Relaxed point defects in SrCa2P2 (Pnma)

Each is one defect in a periodic cell, named by the atoms that it adds and removes. Nearby atoms may have rearranged, and its site needn't be the most stable one. Unless it was free, the lattice is the bulk crystal's, which may come from another functional.

P in place of one Sr atom (Ca32P33Sr15, charge +1), relaxed in r2SCAN+rVV10:
80
Lattice="7.7529 -8.4192 0 7.7529 8.4192 0 0 0 16.2497" pbc="T T T"
P 5.793 -5.269 0.7
P 5.792 -1.066 0.668
P 13.546 -1.043 0.701
P 5.792 3.171 0.671
Ca 8.695 -5.224 1.058
Ca 8.695 -1.054 1.059
Ca 8.695 3.16 1.06
Ca 8.695 7.331 1.058
Sr 4.019 -3.167 1.75
Sr 11.771 -3.144 1.748
Sr 4.023 1.05 1.674
Sr 11.717 1.054 1.719
P 1.183 1.055 3.151
P 8.865 -3.196 3.312
P 8.818 1.054 3.276
P 8.866 5.304 3.314
Ca 6.587 -1.052 3.5
Ca 6.589 3.161 3.502
Ca 6.593 -5.384 3.575
Ca 14.348 -0.928 3.575
Ca 10.438 -5.352 4.544
Ca 2.688 -0.957 4.54
Ca 10.444 -1.079 4.597
Ca 10.447 3.186 4.596
P 12.57 1.053 4.748
P 4.99 1.055 4.846
P 5.003 -3.139 4.862
P 5 5.249 4.859
Sr 7.854 -3.23 6.347
Sr 7.847 5.339 6.347
Sr 7.931 1.053 6.37
P 8.538 -7.37 6.832
Ca 4.894 -1.035 7.026
Ca 12.653 -0.942 6.997
Ca 12.653 3.048 6.998
Ca 4.891 3.144 7.026
P 9.626 -5.535 7.365
P 9.661 -1.128 7.436
P 1.876 -0.78 7.365
P 9.661 3.237 7.436
P 5.838 -3.182 8.78
P 5.853 1.054 8.803
P 5.837 5.288 8.779
P 13.505 1.054 8.906
Ca 2.967 -3.215 9.232
Ca 10.719 -3.098 9.231
Ca 10.642 1.053 9.199
Ca 3 1.054 9.297
Sr 7.572 -5.304 9.872
Sr 7.621 -1.074 9.851
Sr 7.621 3.181 9.854
Sr 7.568 7.41 9.873
P 10.477 -5.252 11.357
P 2.725 -1.061 11.355
P 10.491 -1.063 11.411
P 10.49 3.165 11.412
Ca 5.052 -3.165 11.655
Ca 5.077 1.053 11.672
Ca 12.745 1.051 11.698
Ca 5.054 5.27 11.654
Ca 8.897 -3.153 12.737
Ca 1.137 1.053 12.736
Ca 8.899 1.052 12.736
Ca 8.897 5.258 12.734
P 6.625 -5.264 12.957
P 6.612 -1.06 12.95
P 14.377 -1.052 12.959
P 6.613 3.163 12.951
Sr 3.745 -1.056 14.521
Sr 11.499 -1.042 14.538
Sr 11.5 3.148 14.539
Sr 3.745 3.163 14.523
Ca 6.799 -7.366 15.213
Ca 6.794 -3.17 15.187
Ca 6.792 1.053 15.183
Ca 6.794 5.274 15.187
P 1.959 1.053 15.549
P 9.71 -3.149 15.558
P 9.69 1.054 15.554
P 9.711 5.254 15.558

P in place of one Sr atom (Ca32P33Sr15, charge +3), relaxed in r2SCAN+rVV10:
80
Lattice="7.7529 -8.4192 0 7.7529 8.4192 0 0 0 16.2497" pbc="T T T"
P 5.861 -5.242 0.682
P 5.883 -1.051 0.728
P 13.614 -1.068 0.681
P 5.881 3.159 0.732
Ca 8.692 -5.161 1.028
Ca 8.785 -1.097 1.031
Ca 8.783 3.204 1.032
Ca 8.693 7.269 1.029
Sr 11.806 1.053 1.487
Sr 4.037 -3.161 1.673
Sr 11.788 -3.144 1.674
Sr 4.134 1.051 1.738
P 8.83 -3.274 3.273
P 8.829 5.381 3.273
Ca 6.61 -1.241 3.529
Ca 6.613 3.348 3.533
Ca 6.475 -5.323 3.563
Ca 14.226 -0.989 3.563
P 9.652 1.055 3.57
P 8.712 -7.368 3.904
P 11.861 1.055 4.514
Ca 10.537 -5.278 4.577
Ca 2.787 -1.034 4.576
Ca 10.429 -1.465 4.703
P 5.191 1.055 4.747
Ca 10.429 3.572 4.704
P 5.013 -3.167 4.874
P 5.014 5.275 4.876
P 8.577 -7.367 6.267
Sr 7.792 -3.32 6.419
Sr 8.042 1.056 6.366
Sr 7.79 5.426 6.42
Ca 4.933 -0.998 7.044
Ca 4.933 3.105 7.046
Ca 12.52 -0.959 7.115
Ca 12.521 3.063 7.114
P 9.618 -5.589 7.226
P 1.868 -0.727 7.225
P 9.592 -1.208 7.471
P 9.592 3.314 7.471
P 5.791 -3.19 8.786
P 5.883 1.053 8.803
P 5.79 5.297 8.787
P 13.371 1.053 8.884
Ca 10.677 -3.173 9.247
Ca 2.926 -3.139 9.243
Ca 2.981 1.053 9.251
Ca 10.561 1.053 9.264
Sr 7.534 -5.351 9.826
Sr 7.534 7.458 9.827
Sr 7.592 -1.108 9.878
Sr 7.59 3.213 9.879
P 10.47 -5.281 11.357
P 10.465 -1.076 11.427
P 2.718 -1.034 11.355
P 10.463 3.179 11.427
Ca 5.04 -3.183 11.646
Ca 5.07 1.053 11.638
Ca 5.041 5.287 11.646
Ca 12.732 1.053 11.659
Ca 8.897 -3.188 12.709
Ca 1.147 1.052 12.738
Ca 8.876 1.052 12.728
Ca 8.898 5.293 12.709
P 6.635 -5.275 12.953
P 6.59 -1.058 12.972
P 14.387 -1.039 12.954
P 6.59 3.164 12.973
Sr 11.502 -1.051 14.458
Sr 3.756 -1.025 14.511
Sr 3.757 3.131 14.511
Sr 11.502 3.158 14.457
Ca 6.812 -3.138 15.141
Ca 6.812 5.245 15.142
Ca 6.838 -7.365 15.175
Ca 6.813 1.054 15.177
P 9.748 -3.155 15.543
P 9.747 5.261 15.544
P 9.693 1.054 15.558
P 1.982 1.054 15.714

P in place of one Sr atom (Ca32P33Sr15, charge -1), loosely relaxed in r2SCAN+rVV10:
80
Lattice="7.7529 -8.4192 0 7.7529 8.4192 0 0 0 16.2497" pbc="T T T"
P 5.783 -5.27 0.68
P 5.794 -1.071 0.672
P 13.533 -1.046 0.683
P 5.799 3.171 0.672
Ca 8.7 -5.259 1.036
Ca 8.697 7.365 1.04
Ca 8.693 -1.063 1.066
Ca 8.699 3.166 1.069
Sr 4.012 1.055 1.673
Sr 11.716 1.059 1.717
Sr 4.022 -3.166 1.77
Sr 11.773 -3.162 1.758
P 1.175 1.061 3.076
P 8.887 -3.194 3.285
P 8.827 1.054 3.269
P 8.886 5.309 3.295
Ca 6.597 -1.082 3.511
Ca 6.597 3.174 3.513
Ca 6.612 -5.414 3.572
Ca 14.362 -0.918 3.576
Ca 10.424 -5.391 4.559
Ca 10.456 -1.097 4.602
Ca 2.648 -0.887 4.576
Ca 10.462 3.201 4.601
P 12.561 1.043 4.726
P 5.044 -3.189 4.842
P 5.017 1.045 4.824
P 5.027 5.27 4.838
Sr 7.883 -3.325 6.36
Sr 7.933 1.044 6.37
Sr 7.879 5.408 6.363
Ca 4.934 -1.081 7.008
Ca 12.624 -0.912 7.036
Ca 12.626 2.991 7.035
Ca 4.926 3.149 7.012
P 9.794 -5.447 7.372
P 9.632 -1.161 7.423
P 2.059 -0.916 7.393
P 9.633 3.244 7.421
P 8.639 -7.396 7.5
P 5.861 -3.238 8.779
P 5.922 1.04 8.811
P 5.856 5.314 8.774
P 13.233 1.041 8.998
Ca 10.702 -3.203 9.201
Ca 2.953 -3.148 9.209
Ca 10.505 1.042 9.243
Ca 3.054 1.036 9.325
Sr 7.594 -5.457 9.76
Sr 7.586 7.533 9.764
Sr 7.618 -1.133 9.851
Sr 7.62 3.215 9.851
P 10.525 -5.265 11.415
P 2.774 -1.075 11.417
P 10.436 -1.099 11.438
P 10.439 3.18 11.444
Ca 5.058 -3.219 11.627
Ca 5.054 5.311 11.624
Ca 5.103 1.045 11.675
Ca 12.673 1.043 11.701
Ca 8.889 -3.21 12.723
Ca 1.171 1.039 12.714
Ca 8.868 1.043 12.733
Ca 8.887 5.293 12.724
P 6.619 -5.284 12.952
P 6.608 -1.077 12.968
P 14.372 -1.048 12.953
P 6.607 3.168 12.967
Sr 3.746 -1.075 14.502
Sr 11.48 -1.057 14.517
Sr 3.748 3.171 14.504
Sr 11.481 3.155 14.529
Ca 6.799 -7.368 15.175
Ca 6.793 -3.171 15.18
Ca 6.786 1.051 15.194
Ca 6.791 5.275 15.181
P 1.975 1.049 15.499
P 9.706 -3.156 15.561
P 9.683 1.048 15.553
P 9.702 5.257 15.566

P in place of one Sr atom (Ca32P33Sr15, charge -3), relaxed in r2SCAN+rVV10:
80
Lattice="7.7529 -8.4192 0 7.7529 8.4192 0 0 0 16.2497" pbc="T T T"
P 5.785 -5.237 0.689
P 5.806 -1.052 0.68
P 13.553 -1.032 0.692
P 5.804 3.176 0.671
Ca 8.718 -5.202 1.028
Ca 8.715 -1.042 1.104
Ca 8.719 3.181 1.096
Ca 8.682 7.38 1.061
Sr 4.008 1.064 1.704
Sr 4.029 -3.136 1.823
Sr 11.82 -3.138 1.817
Sr 11.766 1.059 1.757
P 1.206 1.146 2.982
P 8.916 -3.138 3.29
P 8.834 1.056 3.293
P 8.934 5.262 3.264
Ca 6.6 -1.08 3.536
Ca 6.578 3.139 3.517
Ca 6.657 -5.394 3.592
Ca 14.507 -0.887 3.818
Ca 10.485 3.189 4.639
Ca 10.375 -5.375 4.661
Ca 10.509 -1.064 4.688
Ca 2.436 -0.788 4.692
P 12.576 1.078 4.721
P 4.978 1.021 4.829
P 5.015 5.213 4.821
P 5.11 -3.229 4.851
Sr 7.937 -3.223 6.397
Sr 7.893 1.042 6.397
Sr 7.865 5.224 6.361
P 8.01 8.118 6.492
Ca 4.872 -1.124 6.965
Ca 12.927 -0.848 7.032
Ca 12.717 3.013 7.031
Ca 4.825 3.214 7.044
P 9.755 -5.228 7.479
P 2.042 -1.18 7.502
P 9.663 -1.044 7.455
P 9.708 3.11 7.457
P 5.842 -3.174 8.804
P 5.843 1.046 8.79
P 5.857 5.265 8.851
Ca 10.726 -3.102 9.146
Ca 2.942 1.076 9.105
P 13.374 1.144 9.073
Ca 10.624 1.029 9.241
Ca 10.694 5.156 9.196
Sr 7.636 7.487 9.601
Sr 7.653 -5.299 9.76
Sr 7.617 -1.062 9.834
Sr 7.624 3.16 9.847
P 10.496 -5.258 11.424
P 2.749 -1.04 11.401
P 10.447 -1.056 11.473
P 10.442 3.188 11.486
Ca 5.03 -3.164 11.63
Ca 4.999 1.063 11.62
Ca 5.046 5.317 11.628
Ca 12.729 1.073 11.735
Ca 8.895 -3.177 12.729
Ca 1.142 1.046 12.689
Ca 8.875 5.332 12.706
Ca 8.872 1.064 12.751
P 6.612 -5.222 12.987
P 6.594 -1.039 12.96
P 14.367 -1.038 12.986
P 6.592 3.167 12.965
Sr 3.739 -1.05 14.508
Sr 11.504 -1.032 14.544
Sr 3.742 3.19 14.503
Sr 11.483 3.184 14.547
Ca 6.814 -7.343 15.2
Ca 6.79 -3.139 15.187
Ca 6.784 1.064 15.198
Ca 6.798 5.285 15.189
P 1.978 1.071 15.485
P 9.712 -3.119 15.559
P 9.69 1.068 15.575
P 9.702 5.28 15.564

P in place of one Sr atom (Ca32P33Sr15, charge +2, atomic moments summing to 0.4 μB), loosely relaxed in r2SCAN+rVV10:
80
Lattice="7.7529 -8.4192 0 7.7529 8.4192 0 0 0 16.2497" pbc="T T T"
P 5.81 -5.221 0.627
P 13.554 -1.09 0.628
P 5.871 -1.049 0.732
P 5.88 3.154 0.726
Ca 8.693 -5.279 1.005
Ca 8.767 -1.115 1.046
Ca 8.777 3.222 1.047
Ca 8.688 7.384 1.006
Sr 11.796 1.062 1.476
Sr 11.764 -3.191 1.689
Sr 4.007 -3.14 1.689
Sr 4.047 1.061 1.686
P 1.035 1.054 3.135
P 8.801 -3.289 3.288
P 8.801 5.392 3.289
Ca 6.52 -5.347 3.479
Ca 6.567 -1.239 3.534
Ca 14.278 -0.967 3.48
Ca 6.559 3.349 3.528
P 9.641 1.053 3.566
P 11.837 1.052 4.51
Ca 10.359 -5.458 4.565
Ca 2.603 -0.854 4.568
Ca 10.421 -1.487 4.693
Ca 10.429 3.594 4.688
P 5.13 1.055 4.756
P 5.024 -3.19 4.877
P 5.022 5.301 4.878
Sr 7.802 -3.358 6.423
Sr 8.049 1.046 6.365
Sr 7.802 5.472 6.424
Ca 4.962 -1.025 7.027
Ca 4.957 3.132 7.028
P 8.642 -7.366 7.138
Ca 12.495 -0.977 7.101
Ca 12.496 3.085 7.101
P 9.774 -5.473 7.399
P 2.023 -0.839 7.403
P 9.589 -1.22 7.471
P 9.587 3.325 7.465
P 5.816 -3.212 8.792
P 5.924 1.054 8.801
P 5.814 5.319 8.788
P 13.316 1.053 8.882
Ca 10.687 -3.199 9.26
Ca 2.934 -3.115 9.26
Ca 3.069 1.056 9.319
Ca 10.522 1.054 9.262
Sr 7.56 -5.384 9.803
Sr 7.557 7.488 9.804
Sr 7.599 -1.114 9.877
Sr 7.598 3.223 9.877
P 10.508 -5.271 11.388
P 10.459 -1.076 11.423
P 2.756 -1.041 11.384
P 10.458 3.18 11.426
Ca 5.053 -3.197 11.648
Ca 5.056 5.304 11.643
Ca 5.11 1.053 11.673
Ca 12.706 1.051 11.667
Ca 8.903 -3.199 12.72
Ca 1.189 1.053 12.73
Ca 8.873 1.052 12.733
Ca 8.905 5.308 12.72
P 6.638 -5.281 12.922
P 14.39 -1.034 12.925
P 6.612 -1.066 12.976
P 6.613 3.172 12.977
Sr 3.765 -1.055 14.487
Sr 11.482 -1.051 14.462
Sr 3.764 3.159 14.493
Sr 11.486 3.158 14.469
Ca 6.824 -7.366 15.13
Ca 6.817 -3.143 15.152
Ca 6.813 1.051 15.199
Ca 6.818 5.251 15.153
P 2.005 1.051 15.53
P 9.734 -3.164 15.559
P 9.673 1.053 15.568
P 9.734 5.273 15.557

P in place of one Sr atom (Ca32P33Sr15, charge -2, atomic moments summing to 0.5 μB), relaxed in r2SCAN+rVV10:
80
Lattice="7.7529 -8.4192 0 7.7529 8.4192 0 0 0 16.2497" pbc="T T T"
P 5.783 -5.235 0.693
P 5.808 -1.045 0.677
P 13.563 -1.028 0.693
P 5.798 3.178 0.676
Ca 8.717 -5.205 1.026
Ca 8.717 -1.041 1.096
Ca 8.712 3.186 1.092
Ca 8.693 7.384 1.062
Sr 4.002 1.056 1.699
Sr 4.027 -3.117 1.813
Sr 11.814 -3.117 1.807
Sr 11.769 1.052 1.757
P 1.202 1.147 3.009
P 8.909 -3.133 3.293
P 8.839 1.069 3.299
P 8.914 5.291 3.291
Ca 6.595 -1.068 3.524
Ca 6.579 3.148 3.508
Ca 6.652 -5.369 3.581
Ca 14.479 -0.864 3.757
Ca 10.374 -5.354 4.641
Ca 10.478 3.201 4.636
Ca 10.515 -1.053 4.663
Ca 2.487 -0.787 4.671
P 12.594 1.095 4.741
P 4.984 1.039 4.832
P 5.03 5.243 4.836
P 5.088 -3.201 4.852
Sr 7.929 -3.215 6.392
Sr 7.896 1.062 6.39
Sr 7.828 5.171 6.366
P 8.039 8.074 6.526
Ca 4.907 -1.115 6.966
Ca 12.859 -0.879 7.041
Ca 12.708 3.035 7.028
Ca 4.806 3.187 7.034
P 9.67 -1.041 7.446
P 9.709 -5.278 7.454
P 2.025 -1.167 7.509
P 9.706 3.142 7.459
P 5.835 -3.171 8.804
P 5.836 1.04 8.785
P 5.842 5.25 8.835
P 13.412 1.121 9.023
Ca 10.706 -3.127 9.146
Ca 2.946 1.101 9.146
Ca 10.637 1.033 9.238
Ca 10.702 5.146 9.243
Sr 7.614 7.444 9.671
Sr 7.64 -5.296 9.771
Sr 7.619 -1.066 9.84
Sr 7.61 3.148 9.855
P 10.496 -5.264 11.413
P 2.744 -1.049 11.384
P 10.458 -1.058 11.457
P 10.456 3.177 11.475
Ca 5.055 -3.165 11.642
Ca 5.011 1.054 11.63
Ca 5.036 5.304 11.627
Ca 12.748 1.069 11.717
Ca 8.899 -3.175 12.729
Ca 1.144 1.044 12.697
Ca 8.883 5.313 12.723
Ca 8.882 1.057 12.756
P 6.621 -5.233 12.983
P 6.601 -1.041 12.96
P 14.37 -1.046 12.974
P 6.598 3.166 12.959
Sr 3.742 -1.051 14.51
Sr 11.505 -1.028 14.545
Sr 3.746 3.186 14.502
Sr 11.49 3.179 14.545
Ca 6.818 -7.342 15.201
Ca 6.795 -3.139 15.19
Ca 6.79 1.069 15.196
Ca 6.801 5.284 15.193
P 1.981 1.07 15.49
P 9.718 -3.121 15.558
P 9.695 1.071 15.579
P 9.709 5.278 15.57

P in place of one Ca atom (Ca31P33Sr16, charge +1), relaxed in r2SCAN+rVV10:
80
Lattice="7.7529 -8.4192 0 7.7529 8.4192 0 0 0 16.2497" pbc="T T T"
P 5.835 -5.286 0.636
P 13.584 -1.027 0.635
P 5.796 -1.055 0.705
P 5.794 3.159 0.704
Ca 8.692 -5.284 0.99
Ca 8.692 7.39 0.986
Ca 8.712 -1.05 1.065
Ca 8.715 3.154 1.064
Sr 4.014 -3.184 1.718
Sr 11.767 -3.127 1.725
Sr 11.815 1.056 1.679
Sr 4.074 1.047 1.777
P 1.209 1.053 3.182
P 8.885 -3.171 3.29
P 8.893 1.053 3.275
P 8.888 5.277 3.293
Ca 6.622 -5.254 3.475
Ca 6.612 -1.072 3.521
Ca 14.375 -1.061 3.47
Ca 6.614 3.179 3.523
Ca 10.485 -5.237 4.609
Ca 2.733 -1.072 4.608
Ca 10.476 -1.044 4.58
Ca 10.477 3.147 4.58
P 5.009 -3.159 4.84
P 5.004 1.054 4.845
P 12.825 1.051 4.824
P 5.012 5.268 4.84
Sr 7.912 -7.365 6.426
Sr 7.866 -3.174 6.409
Sr 7.845 1.054 6.357
Sr 7.864 5.278 6.411
Ca 12.605 -1.022 7.018
Ca 12.607 3.128 7.016
Ca 4.825 -1.054 7.074
Ca 4.826 3.162 7.073
P 9.653 -1.02 7.383
P 9.655 3.129 7.384
P 9.672 -5.251 7.538
P 1.918 -1.063 7.534
P 5.803 -3.177 8.831
P 5.795 1.055 8.844
P 13.556 1.054 8.819
P 5.803 5.282 8.836
Ca 10.662 -3.013 9.077
Ca 10.641 1.053 9.145
Ca 10.663 5.122 9.079
Ca 2.917 1.05 9.23
Sr 7.591 -1.067 9.847
Sr 7.594 3.168 9.85
Sr 7.581 -5.324 10.002
Sr 7.585 7.432 10.001
P 10.428 -1.128 11.371
P 10.43 3.229 11.373
Ca 4.996 -3.1 11.644
Ca 12.725 1.051 11.629
P 2.634 -0.736 11.704
Ca 5.085 1.051 11.7
P 2.632 2.835 11.702
Ca 4.991 5.205 11.652
Ca 8.883 1.051 12.735
Ca 8.827 -3.139 12.804
P 1.717 1.051 12.793
Ca 8.823 5.243 12.8
P 6.433 -5.086 12.947
P 14.187 -1.228 12.946
P 6.629 -1.033 12.964
P 6.628 3.134 12.964
Sr 3.82 -1.102 14.544
Sr 11.499 -1.059 14.529
Sr 3.819 3.213 14.536
Sr 11.497 3.158 14.538
Ca 6.991 -7.367 14.708
Ca 6.764 -3.155 15.209
Ca 6.804 1.051 15.201
Ca 6.763 5.261 15.207
P 2.019 1.056 15.258
P 9.693 1.049 15.549
P 9.706 -3.171 15.569
P 9.704 5.277 15.565

P in place of one Ca atom (Ca31P33Sr16, charge +3), loosely relaxed in r2SCAN+rVV10:
80
Lattice="7.7529 -8.4192 0 7.7529 8.4192 0 0 0 16.2497" pbc="T T T"
P 5.83 -5.3 0.638
P 13.582 -1.013 0.632
P 5.773 -1.066 0.707
P 5.771 3.17 0.703
Ca 8.696 7.329 1.043
Ca 8.696 -5.222 1.052
Ca 8.696 -1.04 1.072
Ca 8.696 3.143 1.071
Sr 11.786 1.054 1.695
Sr 4.012 -3.199 1.75
Sr 11.767 -3.113 1.751
Sr 4.137 1.051 1.896
P 1.241 1.053 3.132
P 8.871 -3.172 3.289
P 8.878 1.052 3.263
P 8.873 5.278 3.289
Ca 6.604 -5.261 3.48
Ca 6.611 -1.094 3.536
Ca 14.357 -1.051 3.474
Ca 6.611 3.201 3.535
Ca 10.49 -5.217 4.619
Ca 2.739 -1.092 4.615
Ca 10.461 -1.038 4.581
Ca 10.46 3.141 4.581
P 5 -3.167 4.841
P 12.825 1.052 4.811
P 5.002 5.276 4.841
P 5.01 1.055 4.871
Sr 7.916 -7.363 6.421
Sr 7.86 -3.175 6.405
Sr 7.83 1.056 6.355
Sr 7.859 5.279 6.406
Ca 12.607 -1.003 6.993
Ca 12.606 3.113 6.991
Ca 4.835 -1.06 7.07
Ca 4.838 3.171 7.07
P 9.642 -1.008 7.368
P 9.644 3.118 7.369
P 9.675 -5.246 7.549
P 1.921 -1.067 7.544
P 5.801 -3.188 8.826
P 13.547 1.058 8.813
P 5.807 5.3 8.826
P 5.788 1.055 8.857
Ca 10.679 -2.976 9.021
Ca 10.674 5.086 9.027
Ca 10.631 1.053 9.13
Ca 2.932 1.05 9.172
Sr 7.588 -1.072 9.828
Sr 7.587 3.178 9.828
Sr 7.577 -5.32 9.945
Sr 7.584 7.44 9.943
P 10.412 -1.157 11.384
P 10.41 3.246 11.388
Ca 5.018 -3.209 11.623
Ca 12.75 1.058 11.626
Ca 5.026 5.342 11.618
P 2.652 -0.724 11.744
Ca 5.117 1.049 11.677
P 2.615 2.781 11.752
Ca 8.877 1.047 12.716
Ca 8.797 -3.139 12.815
P 2.053 1.021 12.848
Ca 8.801 5.237 12.813
P 6.57 -1.055 12.948
P 6.553 3.174 12.94
P 6.485 -5.145 12.954
P 14.255 -1.146 12.95
Sr 11.478 -1.046 14.521
Sr 11.477 3.151 14.527
Sr 3.879 -1.177 14.595
Sr 3.866 3.266 14.589
Ca 6.853 -7.361 14.863
P 1.971 1.039 15.016
Ca 6.767 -3.194 15.227
Ca 6.783 1.052 15.22
Ca 6.764 5.298 15.223
P 9.663 1.05 15.525
P 9.694 -3.168 15.569
P 9.689 5.268 15.566

P in place of one Ca atom (Ca31P33Sr16, charge -1), loosely relaxed in r2SCAN+rVV10:
80
Lattice="7.7529 -8.4192 0 7.7529 8.4192 0 0 0 16.2497" pbc="T T T"
P 5.804 -5.265 0.686
P 13.558 -1.051 0.682
P 5.81 -1.048 0.709
P 5.808 3.154 0.708
Ca 8.725 -5.272 1.063
Ca 0.97 -1.043 1.061
Ca 8.705 -1.042 1.07
Ca 8.704 3.146 1.069
Sr 4.011 -3.151 1.719
Sr 11.766 -3.159 1.723
Sr 11.758 1.046 1.723
Sr 4.015 1.053 1.711
P 8.892 -3.183 3.323
P 1.16 1.051 3.301
P 8.91 1.054 3.289
P 8.891 5.289 3.322
Ca 6.604 -5.241 3.507
Ca 14.35 -1.073 3.499
Ca 6.609 -1.05 3.557
Ca 6.608 3.155 3.556
Ca 10.548 -5.273 4.609
Ca 10.488 -1.1 4.609
Ca 2.797 -1.042 4.608
Ca 10.485 3.205 4.613
P 5.014 -3.149 4.845
P 12.746 1.053 4.804
P 5.016 5.255 4.849
P 5.031 1.052 4.904
Sr 7.725 -7.359 6.328
Sr 7.811 -3.185 6.417
Sr 8.012 1.054 6.38
Sr 7.814 5.281 6.42
Ca 12.563 -1.081 7.083
Ca 12.566 3.188 7.081
Ca 4.802 -0.814 7.313
Ca 4.804 2.921 7.313
P 9.676 -5.414 7.413
P 9.705 -1.163 7.428
P 1.92 -0.901 7.411
P 9.708 3.266 7.43
P 2.257 1.052 8.547
P 5.864 -3.175 8.837
P 6.309 1.054 8.8
P 13.504 1.053 8.779
P 5.863 5.281 8.838
Ca 10.6 1.053 9.193
Ca 2.969 -3.151 9.267
Ca 10.722 -3.164 9.269
Sr 7.718 -5.408 9.857
Sr 7.703 -1.135 9.948
Sr 7.705 3.241 9.95
Sr 7.719 7.513 9.856
Ca 4.563 1.053 11.037
P 10.521 -1.016 11.43
P 10.521 3.121 11.432
P 10.494 -5.078 11.507
P 2.741 -1.238 11.508
Ca 12.775 1.052 11.623
Ca 5.079 -3.205 11.669
Ca 5.078 5.308 11.671
Ca 1.19 1.053 12.702
Ca 8.852 1.052 12.7
Ca 8.906 -3.108 12.777
Ca 8.904 5.212 12.778
P 6.644 -5.301 12.974
P 6.602 -1.075 12.961
P 14.397 -1.015 12.972
P 6.602 3.177 12.962
Sr 3.771 -1.046 14.464
Sr 11.496 -1.05 14.513
Sr 3.77 3.151 14.46
Sr 11.495 3.154 14.516
Ca 6.769 1.051 15.129
Ca 6.817 -7.367 15.16
Ca 6.8 -3.15 15.189
Ca 6.8 5.254 15.187
P 9.725 -3.156 15.602
P 1.974 1.053 15.556
P 9.691 1.051 15.556
P 9.724 5.26 15.602

P in place of one Ca atom (Ca31P33Sr16, charge -3), loosely relaxed in r2SCAN+rVV10:
80
Lattice="7.7529 -8.4192 0 7.7529 8.4192 0 0 0 16.2497" pbc="T T T"
P 5.821 -1.024 0.717
P 5.812 3.14 0.721
P 5.692 -5.138 0.804
P 13.425 -1.143 0.826
Ca 8.546 -5.351 1.028
Ca 8.714 -1.039 1.063
Ca 8.707 3.153 1.074
Ca 8.542 7.476 1.056
Sr 11.656 -3.27 1.723
Sr 3.912 -3.037 1.724
Sr 11.8 1.078 1.727
Sr 4.049 1.062 1.792
P 8.862 -3.151 3.334
P 8.893 1.066 3.315
P 1.062 1.062 3.393
P 8.859 5.293 3.36
Ca 6.605 -1.063 3.525
Ca 6.596 3.201 3.526
Ca 6.552 -5.199 3.55
Ca 14.294 -1.082 3.557
Ca 10.436 -5.273 4.639
Ca 10.49 -1.049 4.604
Ca 10.491 3.187 4.603
Ca 2.695 -1.006 4.667
P 4.987 -3.113 4.889
P 5.016 1.067 4.872
P 12.755 1.069 4.897
P 4.986 5.254 4.884
Sr 7.868 -3.152 6.433
Sr 7.857 1.07 6.375
Sr 7.887 5.312 6.447
Sr 7.866 -7.35 6.479
Ca 4.833 -1.069 7.111
Ca 12.577 -1.012 7.109
Ca 12.598 3.132 7.102
Ca 4.837 3.222 7.073
P 9.672 -5.216 7.436
P 9.642 -1.012 7.417
P 9.648 3.146 7.41
P 1.945 -1.021 7.504
P 5.89 -3.21 8.821
P 5.85 1.078 8.809
P 5.876 5.318 8.801
P 13.554 1.058 8.859
Ca 10.675 5.161 9.149
Ca 10.665 -3.062 9.182
Ca 10.631 1.06 9.22
Ca 2.943 1.184 9.15
Sr 7.604 -1.05 9.882
Sr 7.628 3.2 9.868
Sr 7.731 -5.398 10.087
Sr 7.682 7.452 10.084
P 10.506 -4.839 11.349
P 2.61 -1.682 11.441
P 10.438 -0.919 11.403
P 10.474 3.072 11.417
Ca 5.021 -3.204 11.62
Ca 5.022 1.143 11.613
Ca 4.995 5.274 11.608
Ca 12.711 1.041 11.662
P 2.236 0.491 11.756
Ca 8.877 -2.998 12.745
Ca 8.878 1.053 12.758
P 6.523 -0.997 12.934
Ca 8.783 4.966 12.867
P 6.515 -5.105 12.974
P 14.205 -1.24 13.004
P 6.542 3.108 12.991
Ca 7.954 -7.408 13.802
Sr 3.524 -0.987 14.337
Sr 3.555 3.071 14.347
Sr 11.562 -1.005 14.605
Sr 11.583 3.14 14.61
Ca 6.725 -3.108 15.2
Ca 6.713 1.05 15.182
Ca 6.694 5.26 15.261
P 9.656 -3.162 15.56
P 9.67 1.068 15.572
P 9.64 5.275 15.613
P 2.104 1.056 15.857
